Relaxed structures: PtSe2 on Bi2Te3

In the stack, the two sheets are strained by up to about 3% to share a cell.

The stack (Bi6Pt4Se8Te9), relaxed in r2SCAN+rVV10:
27
Lattice="7.4746 0 0 -3.7373 6.4732 0 0 0 27.6598" pbc="T T F"
Te -0.001 0.001 6.961
Te 3.737 2.157 6.96
Te -0.001 4.316 6.96
Bi 2.492 0.002 8.703
Bi 6.228 2.156 8.704
Bi 2.49 4.315 8.704
Te 4.988 0.008 10.776
Te 1.248 2.151 10.778
Te 4.975 4.315 10.78
Bi 0.001 4.318 12.849
Bi 3.734 2.16 12.855
Bi 3.738 6.469 12.853
Te -1.236 2.183 14.589
Te 2.474 4.314 14.61
Te -1.239 6.451 14.604
Se 5.91 1.232 18.042
Se 2.177 1.266 18.035
Se 0.307 4.484 18.022
Se 4.06 4.485 18.028
Pt 0.314 0.17 19.331
Pt 4.042 0.168 19.332
Pt -1.556 3.401 19.33
Pt 2.181 3.414 19.33
Se 0.317 2.328 20.631
Se 4.045 2.328 20.631
Se -1.562 5.555 20.632
Se 2.178 5.572 20.632
